Relaxed surfaces of MgSb2S4 (C2/m)

Miller indices refer to the conventional cell with roughly a = 12.7 Å, b = 3.8 Å, c = 8.2 Å, beta = 108.8°. A slab's termination, or an adsorbate's site, needn't be the most stable one. Unless it was free, the lattice is the bulk crystal's, which may come from another functional.

A (001) slab (2 Mg, 8 S and 4 Sb atoms), relaxed in r2SCAN:
14
Lattice="3.796 0 0 -1.898 6.359 0 0 0 26.914" pbc="T T F"
S 1.898 5.457 7.148
Sb 0 3.854 7.754
S 1.898 1.741 9.096
Mg 0 0.023 9.557
S 0 4.653 10.057
Sb 1.898 2.557 11.408
S 0 0.932 11.992
S 1.898 2.772 14.922
Sb 0 1.147 15.506
S 0 5.409 16.857
Mg 1.898 3.68 17.357
S 0 1.963 17.818
Sb 0 6.209 19.16
S 1.898 4.605 19.766

A (101) slab (4 Mg, 16 S and 8 Sb atoms), relaxed in r2SCAN:
28
Lattice="3.796 0 0 0 17.2196 0 0 0 28.4816" pbc="T T F"
Sb 0 10.303 7.21
S 1.898 11.971 7.301
S 0 9.786 9.51
Mg 1.898 11.494 9.97
Sb 1.898 15.762 10.044
S 0 0.25 10.219
S 0 13.277 10.292
S 1.898 11.269 12.534
S 1.898 15.452 12.457
Sb 0 12.987 12.728
Mg 0 0.004 12.793
Sb 0 4.28 12.929
S 1.898 1.756 13.145
S 1.898 5.978 13.121
S 0 3.921 15.337
S 0 16.919 15.361
Sb 1.898 1.397 15.553
Mg 1.898 5.674 15.689
Sb 1.898 9.91 15.753
S 0 11.628 15.948
S 0 7.445 16.025
S 1.898 9.62 18.19
S 1.898 5.428 18.263
Sb 0 7.135 18.438
Mg 0 11.403 18.512
S 1.898 13.111 18.972
S 0 10.926 21.181
Sb 1.898 12.594 21.272
